Relaxed point defects in Ga4SnSb2Te (I-42m)

Each is one defect in a periodic cell, named by the atoms that it adds and removes. Nearby atoms may have rearranged, and its site needn't be the most stable one. Unless it was free, the lattice is the bulk crystal's, which may come from another functional.

One Te vacancy (Ga24Sb12Sn6Te5, charge -2), relaxed in r2SCAN:
47
Lattice="3.0797 -9.239 -6.1925 3.0797 9.239 -6.1925 9.239 -3.0797 6.1925" pbc="T T T"
Sb 6.188 -3.022 -9.279
Sb 9.18 0.02 -9.31
Ga 10.679 -1.564 -7.792
Ga 4.504 4.418 -7.833
Ga 7.809 -4.455 -7.732
Ga 5.137 -0.988 -7.745
Ga 7.141 1.012 -7.748
Sn 3.397 -2.743 -6.324
Sn 8.899 2.743 -6.299
Te 6.198 -6.094 -6.178
Te 6.118 6.053 -6.226
Sn 9.031 -2.758 -6.079
Sn 3.353 2.779 -6.067
Ga 13.873 -1.521 -4.727
Ga 10.641 1.553 -4.687
Ga 4.609 7.709 -4.687
Ga 7.767 -7.742 -4.621
Ga 4.559 -4.457 -4.649
Ga 10.632 -4.394 -4.582
Ga 7.25 -1.052 -4.622
Ga 5.139 1.019 -4.637
Ga 7.721 4.443 -4.644
Sb 3.102 -6.189 -3.174
Sb 12.294 3.024 -3.156
Sb 9.238 -6.115 -3.075
Sb 6.178 -3.053 -3.063
Sb 12.364 -3.006 -3.09
Sb 3.119 -0.026 -3.087
Sb 9.185 6.109 -3.108
Sb 9.233 -0.011 -3.024
Sb 6.136 3.042 -3.032
Ga 11.046 -7.45 -1.623
Ga 1.548 1.503 -1.559
Ga 10.857 4.67 -1.601
Ga 7.456 -4.842 -1.528
Ga 4.628 -1.552 -1.532
Ga 10.834 -1.514 -1.492
Ga 7.712 1.549 -1.499
Te 9.307 -9.125 -0.126
Te 9.159 -3.18 0.036
Sn 0.018 0.004 -0.017
Sn 6.147 -0.006 -0.013
Te 9.286 3.123 0.081
Ga 10.897 -4.715 1.547
Ga 7.608 -1.501 1.581
Ga 11.002 1.394 1.579
Sb 9.286 0 3.079

One Te vacancy (Ga24Sb12Sn6Te5, charge +1, atomic moments summing to 0.4 μB), relaxed in r2SCAN:
47
Lattice="3.0797 -9.239 -6.1925 3.0797 9.239 -6.1925 9.239 -3.0797 6.1925" pbc="T T T"
Sb 6.185 -3.114 -9.358
Ga 4.366 -1.794 -8.028
Ga 7.904 1.757 -7.937
Ga 10.747 -1.575 -7.769
Ga 4.58 4.571 -7.774
Ga 7.721 -4.538 -7.74
Te 6.171 -6.148 -6.185
Sn 3.084 -3.052 -6.156
Sn 9.175 -2.99 -6.229
Sn 3.163 3.007 -6.219
Sn 9.226 3.055 -6.104
Ga 10.661 -4.54 -4.67
Ga 13.921 -1.594 -4.68
Ga 4.568 7.763 -4.675
Ga 7.772 -7.738 -4.635
Ga 4.608 -4.538 -4.641
Ga 10.736 1.548 -4.597
Ga 7.728 4.574 -4.598
Ga 7.799 -1.626 -4.486
Ga 4.599 1.602 -4.547
Sb 12.282 -3.048 -3.16
Sb 6.171 -9.258 -3.127
Sb 9.242 -6.152 -3.09
Sb 3.061 -6.133 -3.148
Sb 3.1 0 -3.075
Sb 9.237 6.157 -3.089
Sb 6.159 -3.096 -3.034
Sb 9.26 -0.001 -3.016
Sb 6.163 3.103 -3.038
Ga 10.869 -7.624 -1.588
Ga 1.497 1.499 -1.572
Ga 10.833 4.67 -1.579
Ga 7.642 -4.724 -1.531
Ga 4.68 -1.476 -1.541
Ga 10.842 -1.537 -1.525
Ga 7.656 1.511 -1.527
Te 9.252 -9.223 -0.014
Te 3.089 -3.089 -0.001
Te 9.228 -3.087 0.03
Sn 6.169 0.003 0.012
Te 9.25 3.097 0.018
Ga 10.854 1.433 1.509
Ga 10.83 -4.647 1.587
Ga 7.638 -1.478 1.582
Sb 9.242 -6.162 3.097
Sb 9.26 0.004 3.089
Sn 9.244 -3.08 6.161

One Te vacancy (Ga24Sb12Sn6Te5, charge -3, atomic moments summing to 0.6 μB), loosely relaxed in r2SCAN:
47
Lattice="3.0797 -9.239 -6.1925 3.0797 9.239 -6.1925 9.239 -3.0797 6.1925" pbc="T T T"
Sb 9.165 0.058 -9.268
Sb 6.152 -3.009 -9.234
Ga 7.805 -4.492 -7.775
Ga 10.667 -1.563 -7.795
Ga 4.536 4.439 -7.828
Ga 7.145 1.051 -7.588
Ga 5.161 -1.001 -7.522
Sn 3.33 -2.809 -6.34
Sn 8.969 2.819 -6.34
Te 6.181 -6.108 -6.2
Te 6.13 6.085 -6.207
Sn 9.02 -2.794 -6.113
Sn 3.352 2.794 -6.097
Ga 5.176 1.001 -4.766
Ga 4.516 -4.475 -4.651
Ga 13.873 -1.549 -4.667
Ga 7.204 -1.052 -4.724
Ga 10.626 1.586 -4.679
Ga 7.758 4.462 -4.657
Ga 7.745 -7.759 -4.63
Ga 10.628 -4.381 -4.579
Ga 4.597 7.723 -4.635
Sb 3.133 -6.208 -3.133
Sb 9.229 -6.129 -3.098
Sb 6.17 -3.045 -3.105
Sb 3.144 -0.005 -3.126
Sb 9.213 -0.03 -3.078
Sb 6.151 3.025 -3.086
Sb 12.298 3.033 -3.144
Sb 9.2 6.127 -3.104
Sb 12.391 -3.084 -3.044
Ga 10.969 -7.501 -1.577
Ga 7.505 -4.778 -1.551
Ga 4.637 -1.538 -1.554
Ga 1.531 1.486 -1.579
Ga 10.856 4.67 -1.587
Ga 10.863 -1.502 -1.546
Ga 7.718 1.538 -1.535
Te 9.263 -9.172 -0.078
Te 9.196 -3.141 0.022
Sn 0.015 0.002 0.001
Sn 6.154 0.003 -0.027
Te 9.281 3.113 0.065
Ga 10.899 -4.721 1.549
Ga 7.622 -1.488 1.568
Ga 11.023 1.398 1.592
Sb 9.272 0.014 3.083

One Sb vacancy (Ga24Sb11Sn6Te6, charge +3), relaxed in r2SCAN:
47
Lattice="3.0797 -9.239 -6.1925 3.0797 9.239 -6.1925 9.239 -3.0797 6.1925" pbc="T T T"
Sb 6.163 -3.121 -9.298
Ga 7.795 -4.555 -7.785
Ga 4.588 -1.64 -7.799
Ga 10.692 -1.599 -7.776
Ga 8.082 1.278 -7.397
Ga 4.255 4.875 -7.442
Te 6.193 -6.148 -6.222
Sn 9.25 -3.093 -6.19
Sn 3.073 2.97 -6.16
Te 6.151 -0.089 -6.146
Ga 4.853 -4.221 -4.937
Ga 13.619 -1.902 -4.941
Ga 10.722 -4.604 -4.661
Ga 7.77 -7.742 -4.643
Ga 7.794 -1.65 -4.583
Ga 4.627 1.582 -4.602
Ga 10.696 1.572 -4.584
Ga 7.714 4.588 -4.578
Ga 4.495 7.763 -4.593
Sb 6.152 -9.244 -3.155
Sb 9.258 -6.19 -3.109
Sb 12.277 -3.121 -3.053
Sb 3.102 0.014 -3.104
Sb 9.222 -0.005 -3.072
Sb 6.174 3.072 -3.082
Sb 6.192 -3.083 -2.993
Ga 10.841 -7.698 -1.633
Ga 7.713 -4.726 -1.566
Ga 10.794 -1.485 -1.579
Ga 4.665 -1.446 -1.568
Ga 1.52 1.539 -1.629
Ga 7.65 1.489 -1.557
Ga 10.791 4.705 -1.586
Sn 12.202 -6.128 -0.062
Sn 0.09 -0.003 -0.085
Te 9.198 -9.208 -0.035
Te 9.226 -3.074 0.001
Te 3.083 -3.014 0.045
Sn 6.161 0.005 -0.002
Te 9.26 3.078 -0.017
Sn 6.19 -6.063 0.078
Ga 7.631 -1.481 1.55
Ga 10.838 1.49 1.533
Ga 10.847 -4.603 1.555
Sb 9.223 -6.098 3.043
Sb 6.142 -3.051 3.088
Sb 9.25 -0.01 3.05

One Sb vacancy (Ga24Sb11Sn6Te6, charge -3), loosely relaxed in r2SCAN:
47
Lattice="3.0797 -9.239 -6.1925 3.0797 9.239 -6.1925 9.239 -3.0797 6.1925" pbc="T T T"
Sb 6.205 -3.036 -9.292
Ga 4.843 3.275 -8.421
Ga 7.824 -4.575 -7.832
Ga 10.557 -1.404 -7.808
Ga 4.566 -1.729 -7.585
Te 6.272 -6.169 -6.259
Sn 3.188 2.997 -6.3
Sn 9.214 -3.04 -6.205
Te 6.173 -0.011 -6.187
Te 6.075 6.206 -6.142
Sn 3.178 -3.332 -5.98
Sn 15.3 -2.904 -6.021
Ga 10.627 1.708 -4.694
Ga 7.766 4.719 -4.66
Ga 7.749 -7.801 -4.624
Ga 10.712 -4.546 -4.629
Ga 7.682 -1.59 -4.622
Ga 4.554 1.475 -4.635
Ga 4.605 7.898 -4.597
Ga 4.609 -4.964 -4.308
Ga 13.828 -1.295 -4.346
Sb 6.205 3.066 -3.178
Sb 9.237 -6.156 -3.103
Sb 6.16 -3.065 -3.061
Sb 9.265 -0.029 -3.133
Sb 5.926 -8.896 -3.035
Sb 12.321 -3.206 -3.011
Sb 3.068 -0.068 -3.028
Sb 12.4 2.865 -3.018
Sb 9.211 6.244 -3.023
Ga 4.329 -6.472 -2.186
Ga 10.877 -7.626 -1.564
Ga 7.673 1.47 -1.609
Ga 7.664 -4.638 -1.538
Ga 10.822 -1.559 -1.539
Ga 4.671 -1.524 -1.467
Ga 1.481 1.471 -1.522
Ga 10.938 4.729 -1.543
Te 9.128 -9.179 -0.05
Sn 6.021 -6.06 -0.101
Sn 6.208 -0.001 0.011
Te 9.277 3.098 -0.021
Te 9.287 -3.143 0.064
Ga 10.974 1.504 1.462
Ga 7.683 -1.494 1.584
Ga 10.864 -4.836 1.651
Sb 9.326 0.025 3.052

One Sb vacancy (Ga24Sb11Sn6Te6, charge +1), relaxed in r2SCAN:
47
Lattice="3.0797 -9.239 -6.1925 3.0797 9.239 -6.1925 9.239 -3.0797 6.1925" pbc="T T T"
Sb 6.203 -3.139 -9.292
Ga 4.975 4.532 -8.099
Ga 10.693 -1.611 -7.77
Ga 7.752 -4.65 -7.74
Ga 4.607 -1.735 -7.716
Ga 8.102 1.294 -7.445
Sn 3.325 3.127 -6.425
Sn 9.224 -3.125 -6.207
Te 6.172 -0.087 -6.168
Te 6.047 -6.028 -6.143
Ga 13.657 -1.939 -4.902
Ga 7.687 -7.608 -4.724
Ga 10.728 -4.612 -4.671
Ga 4.573 1.609 -4.676
Ga 7.699 -1.74 -4.589
Ga 10.722 1.558 -4.564
Ga 7.712 4.615 -4.603
Ga 4.529 7.728 -4.63
Ga 3.71 -4.318 -3.835
Sb 6.186 -9.24 -3.203
Sb 9.226 -6.156 -3.1
Sb 9.208 -0.066 -3.108
Sb 3.093 0.024 -3.118
Sb 6.166 3.06 -3.111
Sb 12.301 -3.191 -3.023
Sb 6.02 -3.135 -3.015
Ga 10.888 -7.633 -1.63
Ga 7.659 -4.648 -1.573
Ga 10.873 -1.444 -1.594
Ga 7.673 1.489 -1.599
Ga 1.603 1.603 -1.606
Ga 10.851 4.687 -1.586
Ga 4.702 -1.401 -1.521
Sn 0.135 0.019 -0.105
Te 9.226 -9.241 -0.03
Te 3.096 -3.027 -0.004
Te 9.199 -2.961 -0.022
Sn 6.148 0.114 0.016
Te 9.287 3.075 -0.041
Sn 12.217 -6.162 0.084
Sn 6.218 -6.073 0.094
Ga 10.989 1.475 1.409
Ga 10.74 -4.558 1.529
Ga 7.611 -1.386 1.576
Sb 9.333 0.041 3.014
Sb 9.286 -6.157 3.094
Sb 6.174 -3.055 3.087

One Sb vacancy (Ga24Sb11Sn6Te6, charge -1), relaxed in r2SCAN:
47
Lattice="3.0797 -9.239 -6.1925 3.0797 9.239 -6.1925 9.239 -3.0797 6.1925" pbc="T T T"
Sb 6.211 -3.031 -9.251
Ga 7.32 2.079 -7.768
Ga 4.987 4.087 -7.839
Ga 7.788 -4.578 -7.749
Ga 4.596 -1.509 -7.747
Ga 10.659 -1.466 -7.723
Sn 3.166 -9.212 -6.177
Te 6.083 -6.134 -6.215
Sn 9.241 -3.055 -6.167
Sn 3.119 3.031 -6.216
Sn 9.244 3.076 -6.163
Te 6.143 6.087 -6.155
Te 6.198 0.017 -6.142
Ga 7.694 -7.714 -4.685
Ga 3.927 -4.997 -4.609
Ga 10.879 -4.418 -4.62
Ga 7.611 -1.768 -4.557
Ga 14.521 -1.064 -4.599
Ga 4.537 1.523 -4.603
Ga 10.698 1.521 -4.595
Ga 7.814 4.597 -4.574
Ga 4.642 7.823 -4.561
Sb 9.269 -6.082 -3.209
Sb 5.862 -3.348 -3.155
Sb 12.602 -2.837 -3.171
Sb 3.061 -0.105 -3.121
Sb 9.175 -0.111 -3.072
Sb 6.16 3.056 -3.102
Sb 6.033 -8.971 -3
Sb 12.44 2.887 -3.026
Sb 9.25 6.213 -3.025
Ga 10.815 -7.589 -1.678
Ga 7.59 -4.718 -1.638
Ga 4.636 -1.605 -1.571
Ga 10.876 -1.532 -1.593
Ga 7.615 1.441 -1.564
Ga 1.529 1.457 -1.634
Ga 10.909 4.655 -1.522
Sn 12.275 -6.141 -0.062
Te 9.308 -9.186 0.004
Te 9.194 -3.106 -0.049
Sn 6.089 -0.037 -0.015
Te 9.264 3.08 -0.002
Ga 10.749 -4.742 1.532
Ga 7.637 -1.472 1.546
Ga 10.93 1.528 1.551
Sb 9.276 0.009 3.046

One Sb vacancy (Ga24Sb11Sn6Te6, charge +2, atomic moments summing to 0.4 μB), loosely relaxed in r2SCAN:
47
Lattice="3.0797 -9.239 -6.1925 3.0797 9.239 -6.1925 9.239 -3.0797 6.1925" pbc="T T T"
Sb 6.175 -3.108 -9.293
Ga 7.781 -4.568 -7.771
Ga 4.598 -1.643 -7.771
Ga 10.676 -1.587 -7.772
Ga 4.549 4.624 -7.712
Ga 7.938 1.431 -7.529
Te 6.165 -6.139 -6.196
Sn 9.243 -3.093 -6.188
Te 6.161 -0.064 -6.152
Te 12.266 0.026 -6.213
Sn 3.13 3.033 -6.2
Ga 13.626 -1.886 -4.912
Ga 4.729 -4.317 -4.805
Ga 10.724 -4.595 -4.651
Ga 7.76 -7.738 -4.64
Ga 7.78 -1.648 -4.589
Ga 4.601 1.581 -4.612
Ga 10.69 1.58 -4.577
Ga 7.716 4.62 -4.592
Ga 4.523 7.765 -4.604
Sb 6.133 -9.211 -3.139
Sb 9.247 -6.178 -3.102
Sb 3.098 0.001 -3.096
Sb 9.223 -0.012 -3.068
Sb 6.17 3.077 -3.093
Sb 6.175 -3.077 -2.99
Sb 12.279 -3.119 -3.034
Ga 10.835 -7.691 -1.628
Ga 10.815 -1.466 -1.551
Ga 1.519 1.535 -1.62
Ga 7.651 1.497 -1.563
Ga 10.812 4.689 -1.591
Ga 7.696 -4.707 -1.549
Ga 4.659 -1.456 -1.537
Sn 0.079 -0.004 -0.075
Sn 12.201 -6.135 -0.041
Te 9.233 -3.065 0.011
Te 3.061 -3.035 0.023
Sn 6.164 0.019 0.001
Te 9.267 3.086 -0.014
Sn 6.173 -6.073 0.078
Ga 10.87 1.498 1.516
Ga 10.817 -4.627 1.572
Ga 7.634 -1.47 1.557
Sb 9.265 0.004 3.05
Sb 9.252 -6.154 3.084
Sb 6.146 -3.039 3.102

One Sb vacancy (Ga24Sb11Sn6Te6, charge -2, atomic moments summing to 0.5 μB), loosely relaxed in r2SCAN:
47
Lattice="3.0797 -9.239 -6.1925 3.0797 9.239 -6.1925 9.239 -3.0797 6.1925" pbc="T T T"
Sb 6.13 -3.014 -9.284
Sb 9.189 0.083 -9.189
Ga 7.704 -4.524 -7.754
Ga 4.498 -1.569 -7.733
Ga 10.72 -1.552 -7.728
Ga 7.624 1.73 -7.72
Te 6.108 -6.112 -6.151
Sn 9.185 -3.034 -6.175
Te 6.116 0.024 -6.157
Te 12.279 0.051 -6.158
Te 6.062 6.14 -6.161
Sn 3.06 -3.053 -6.106
Sn 15.34 -3.05 -6.117
Sn 9.188 3.119 -6.125
Ga 4.505 1.701 -4.664
Ga 7.701 -7.731 -4.59
Ga 10.648 -4.542 -4.605
Ga 7.679 -1.579 -4.588
Ga 7.733 4.702 -4.62
Ga 4.613 7.812 -4.605
Ga 4.408 -4.631 -4.48
Ga 13.865 -1.49 -4.53
Ga 10.738 1.74 -4.531
Ga 3.198 -6.415 -3.256
Sb 9.185 -6.132 -3.051
Sb 6.067 -3.052 -3.058
Sb 12.254 -3.06 -3.096
Sb 3.039 0.036 -3.08
Sb 9.183 0.051 -3.108
Sb 6.139 3.15 -3.098
Sb 9.267 6.185 -3.027
Sb 12.459 2.845 -2.843
Ga 10.783 -1.429 -1.579
Ga 7.589 1.523 -1.556
Ga 10.925 4.63 -1.582
Ga 10.837 -7.593 -1.539
Ga 7.572 -4.631 -1.531
Ga 4.586 -1.483 -1.477
Ga 1.435 1.498 -1.531
Sn 12.401 0.168 -0.203
Te 9.218 -3.048 0.043
Sn 6.107 0.039 0.026
Te 9.2 3.138 0.008
Ga 10.871 1.523 1.498
Ga 7.617 -1.438 1.589
Ga 10.746 -4.741 1.693
Sb 9.252 0.051 3.091

One Sn vacancy (Ga24Sb12Sn5Te6, charge +4), relaxed in r2SCAN:
47
Lattice="3.0797 -9.239 -6.1925 3.0797 9.239 -6.1925 9.239 -3.0797 6.1925" pbc="T T T"
Sb 6.073 -3.14 -9.251
Ga 7.751 -4.605 -7.756
Ga 10.697 -1.635 -7.724
Ga 4.583 -1.543 -7.735
Ga 7.731 1.569 -7.71
Ga 4.545 4.525 -7.717
Sn 9.181 -3.082 -6.186
Sn 3.084 -3.022 -6.192
Te 6.16 -0.004 -6.185
Te 6.168 -6.138 -6.092
Ga 10.654 -4.57 -4.662
Ga 7.825 -7.76 -4.632
Ga 4.553 -4.471 -4.627
Ga 7.732 -1.595 -4.623
Ga 4.579 1.587 -4.643
Ga 10.688 1.571 -4.642
Ga 7.725 4.536 -4.631
Ga 13.543 -1.213 -4.267
Ga 4.936 7.365 -4.245
Sb 6.212 -9.179 -3.061
Sb 9.23 -6.151 -3.077
Sb 3.155 -6.107 -3.068
Sb 6.168 -3.071 -3.076
Sb 12.26 -3.146 -3.096
Sb 3.123 -0.056 -3.094
Sb 9.229 -0.018 -3.116
Sb 6.141 3.066 -3.094
Ga 1.87 1.885 -1.912
Ga 10.466 4.29 -1.948
Ga 10.852 -7.562 -1.556
Ga 7.646 -4.665 -1.57
Ga 10.798 -1.483 -1.587
Ga 7.65 1.473 -1.621
Ga 4.75 -1.464 -1.544
Te 9.233 -9.213 -0.062
Te 3.094 -3.083 -0.051
Sn 6.162 -6.149 -0.017
Te 9.243 -3.089 -0.014
Sn 12.31 -0.066 -0.014
Sn 6.213 0.013 0.012
Te 9.214 3.06 0.024
Ga 10.817 -4.63 1.529
Ga 7.697 -1.512 1.513
Ga 10.853 1.449 1.498
Sb 9.311 -6.218 3.049
Sb 6.124 -3.018 3.048
Sb 9.175 0.057 3.078

One Sn vacancy (Ga24Sb12Sn5Te6, charge -4), relaxed in r2SCAN:
47
Lattice="3.0797 -9.239 -6.1925 3.0797 9.239 -6.1925 9.239 -3.0797 6.1925" pbc="T T T"
Sb 6.196 -2.997 -9.403
Sb 9.096 -0.052 -9.426
Sb 6.108 2.948 -9.391
Ga 10.7 -1.552 -7.876
Ga 7.686 -4.525 -7.782
Ga 4.532 -1.647 -7.822
Ga 7.79 1.618 -7.825
Ga 4.615 4.551 -7.836
Te 6.103 -6.206 -6.223
Sn 9.26 -3.077 -6.234
Te 6.154 -0.005 -6.207
Te 12.313 -0.047 -6.207
Sn 3.089 3.109 -6.183
Sn 9.231 3.075 -6.171
Ga 4.088 8.192 -5.178
Ga 14.302 -2.03 -5.125
Ga 7.694 -7.747 -4.625
Ga 4.559 -4.619 -4.617
Ga 10.746 -4.563 -4.623
Ga 7.782 -1.586 -4.648
Ga 4.524 1.575 -4.583
Ga 10.8 1.652 -4.594
Ga 7.794 4.643 -4.606
Sb 12.404 -3.042 -3.186
Sb 9.234 -6.165 -3.106
Sb 6.17 -3.076 -3.11
Sb 9.26 0.022 -3.081
Sb 6.162 3.107 -3.09
Sb 2.997 0.029 -3.004
Sb 12.278 3.189 -2.952
Sb 9.342 6.101 -2.962
Ga 10.81 -7.697 -1.581
Ga 7.651 -4.676 -1.559
Ga 4.656 -1.485 -1.597
Ga 10.898 -1.507 -1.595
Ga 7.672 1.529 -1.513
Ga 1.051 1.026 -1.121
Ga 11.349 5.198 -1.004
Sn 12.307 -6.196 -0.001
Te 9.257 -3.076 0.017
Te 3.058 -3.046 -0.027
Sn 6.141 0.004 0.007
Te 9.301 3.124 0.037
Ga 10.865 -4.727 1.625
Ga 7.595 -1.463 1.633
Ga 10.791 1.451 1.645
Sb 9.266 -0.115 3.212

One Sn vacancy (Ga24Sb12Sn5Te6, charge +2), relaxed in r2SCAN:
47
Lattice="3.0797 -9.239 -6.1925 3.0797 9.239 -6.1925 9.239 -3.0797 6.1925" pbc="T T T"
Ga 7.134 -0.926 -10.694
Sb 6.141 -3.007 -9.306
Sb 6.184 3.03 -9.252
Ga 7.796 -4.512 -7.82
Ga 4.519 -1.657 -7.714
Ga 10.696 -1.583 -7.714
Ga 7.809 1.624 -7.703
Ga 4.601 4.559 -7.693
Sn 9.208 -3.071 -6.161
Te 6.145 -0.019 -6.209
Te 5.993 6.314 -6.16
Te 6.204 -6.098 -6.12
Sn 3.062 -3.102 -6.127
Te 12.475 -0.202 -6.145
Sn 9.268 3.097 -6.131
Ga 10.785 1.476 -4.67
Ga 4.582 1.583 -4.661
Ga 7.658 4.634 -4.678
Ga 7.794 -7.768 -4.604
Ga 4.527 -4.563 -4.556
Ga 10.668 -4.568 -4.596
Ga 7.682 -1.614 -4.625
Ga 14.301 -2 -4.499
Sb 6.143 -9.197 -3.102
Sb 12.339 -3.157 -3.105
Sb 3.137 -0.063 -3.085
Sb 9.234 -0.038 -3.133
Sb 6.153 3.085 -3.12
Sb 9.239 -6.186 -3.039
Sb 6.14 -3.096 -3.046
Ga 10.46 4.316 -1.955
Ga 1.88 1.879 -1.898
Ga 10.878 -1.465 -1.628
Ga 7.651 1.467 -1.638
Ga 10.792 -7.66 -1.464
Ga 7.645 -4.685 -1.548
Ga 4.672 -1.545 -1.482
Te 9.279 -3.08 -0.027
Sn 6.18 0.011 -0.007
Sn 12.317 -0.019 -0.005
Te 9.209 3.07 0.021
Ga 7.717 -1.484 1.498
Ga 10.814 -4.644 1.552
Ga 10.891 1.512 1.551
Sb 6.104 -2.987 3.034
Sb 9.303 -6.237 3.064
Sb 9.193 0.077 3.092

One Sn vacancy (Ga24Sb12Sn5Te6, charge -2), loosely relaxed in r2SCAN:
47
Lattice="3.0797 -9.239 -6.1925 3.0797 9.239 -6.1925 9.239 -3.0797 6.1925" pbc="T T T"
Ga 7.118 -1.004 -11.117
Sb 6.149 -3.019 -9.404
Ga 10.714 -1.595 -7.863
Ga 7.712 -4.533 -7.806
Ga 4.535 -1.641 -7.808
Ga 7.803 1.615 -7.804
Ga 4.568 4.56 -7.809
Te 6.101 -6.201 -6.241
Sn 3.085 -3.116 -6.202
Sn 9.241 -3.08 -6.24
Te 12.404 -0.113 -6.199
Te 6.145 0.001 -6.223
Ga 14.302 -1.997 -4.86
Ga 7.713 -7.711 -4.655
Ga 10.73 -4.604 -4.672
Ga 7.764 -1.582 -4.668
Ga 4.616 -4.59 -4.637
Ga 4.518 1.58 -4.597
Ga 10.812 1.613 -4.584
Ga 7.762 4.639 -4.599
Sb 6.07 -9.244 -3.222
Sb 3.091 -6.23 -3.189
Sb 12.371 -3.098 -3.201
Sb 9.243 -6.175 -3.1
Sb 6.175 -3.066 -3.101
Sb 9.234 0.022 -3.11
Sb 6.154 3.089 -3.108
Sb 2.991 0.036 -3.013
Sb 12.291 3.184 -3.007
Sb 9.346 6.094 -3.006
Ga 10.844 -7.704 -1.586
Ga 7.668 -4.672 -1.563
Ga 4.648 -1.482 -1.59
Ga 10.884 -1.474 -1.631
Ga 7.658 1.518 -1.53
Ga 1.043 1.034 -1.112
Ga 11.311 5.16 -1.042
Sn 6.163 -6.152 0.002
Te 9.268 -3.076 0.001
Te 2.994 -2.993 -0.033
Sn 6.141 0.002 0.003
Sn 12.312 0.013 -0.004
Te 9.294 3.108 -0.006
Ga 10.869 -4.694 1.613
Ga 7.623 -1.478 1.61
Ga 10.763 1.451 1.607
Sb 9.282 -0.13 3.192

One Sn vacancy (Ga24Sb12Sn5Te6, charge -3, atomic moments summing to 0.6 μB), loosely relaxed in r2SCAN:
47
Lattice="3.0797 -9.239 -6.1925 3.0797 9.239 -6.1925 9.239 -3.0797 6.1925" pbc="T T T"
Sb 6.181 -3.002 -9.406
Sb 9.121 -0.034 -9.422
Sb 6.131 2.963 -9.403
Ga 10.705 -1.578 -7.872
Ga 7.701 -4.529 -7.796
Ga 4.537 -1.641 -7.816
Ga 7.792 1.611 -7.821
Ga 4.592 4.55 -7.831
Te 6.101 -6.203 -6.23
Sn 9.251 -3.08 -6.234
Te 12.345 -0.069 -6.209
Te 6.148 0 -6.212
Sn 3.081 3.103 -6.189
Sn 9.23 3.078 -6.185
Ga 4.084 8.207 -5.072
Ga 14.285 -2.023 -5.026
Ga 7.771 -1.586 -4.659
Ga 7.702 -7.728 -4.635
Ga 4.583 -4.607 -4.623
Ga 10.737 -4.577 -4.636
Ga 4.522 1.58 -4.588
Ga 10.798 1.638 -4.581
Ga 7.779 4.636 -4.601
Sb 12.392 -3.064 -3.192
Sb 9.238 -6.171 -3.1
Sb 6.173 -3.075 -3.106
Sb 9.24 0.023 -3.094
Sb 6.161 3.096 -3.095
Sb 2.998 0.03 -3.009
Sb 12.284 3.195 -2.974
Sb 9.344 6.094 -2.984
Ga 10.827 -7.701 -1.582
Ga 7.658 -4.677 -1.559
Ga 4.657 -1.486 -1.592
Ga 10.891 -1.484 -1.615
Ga 7.668 1.526 -1.512
Ga 1.051 1.029 -1.112
Ga 11.334 5.209 -0.998
Sn 12.318 -6.195 -0.006
Te 9.266 -3.077 0.004
Te 3.033 -3.031 -0.038
Sn 6.141 0.004 0.009
Te 9.297 3.121 0.029
Ga 10.866 -4.709 1.619
Ga 7.612 -1.476 1.619
Ga 10.781 1.454 1.633
Sb 9.274 -0.124 3.204

One Sn vacancy (Ga24Sb12Sn5Te6, charge +1, atomic moments summing to 0.5 μB), relaxed in r2SCAN:
47
Lattice="3.0797 -9.239 -6.1925 3.0797 9.239 -6.1925 9.239 -3.0797 6.1925" pbc="T T T"
Ga 7.085 -0.832 -10.638
Sb 6.145 -3.003 -9.331
Ga 7.785 -4.516 -7.83
Ga 4.522 -1.648 -7.733
Ga 10.705 -1.568 -7.746
Ga 7.811 1.625 -7.712
Ga 4.615 4.538 -7.706
Te 6.18 -6.102 -6.18
Sn 9.216 -3.062 -6.198
Te 12.493 -0.179 -6.173
Te 6.138 -0.003 -6.207
Sn 3.083 3.051 -6.196
Te 6.045 6.265 -6.186
Sn 3.063 -3.1 -6.14
Ga 7.793 -7.693 -4.657
Ga 7.713 -1.59 -4.654
Ga 10.809 1.483 -4.683
Ga 7.683 4.604 -4.694
Ga 4.598 -4.543 -4.599
Ga 10.695 -4.545 -4.628
Ga 4.525 1.567 -4.604
Ga 14.369 -1.974 -4.526
Sb 6.171 -9.158 -3.133
Sb 3.148 -6.175 -3.088
Sb 9.254 -6.152 -3.064
Sb 6.165 -3.056 -3.069
Sb 12.369 -3.129 -3.141
Sb 9.249 -0.025 -3.14
Sb 6.149 3.084 -3.129
Sb 3.052 -0.006 -2.998
Ga 10.46 4.299 -1.956
Ga 7.659 -4.652 -1.565
Ga 10.885 -1.47 -1.636
Ga 7.633 1.454 -1.64
Ga 10.819 -7.654 -1.526
Ga 4.649 -1.531 -1.533
Ga 1.439 1.48 -1.429
Sn 6.218 -6.145 0.034
Te 9.284 -3.068 -0.014
Sn 6.154 -0.002 -0.013
Te 9.212 3.045 0.019
Ga 7.725 -1.431 1.525
Ga 10.866 -4.626 1.578
Ga 10.882 1.461 1.585
Sb 6.118 -2.997 3.022
Sb 9.32 -6.232 3.062
Sb 9.248 0.015 3.158
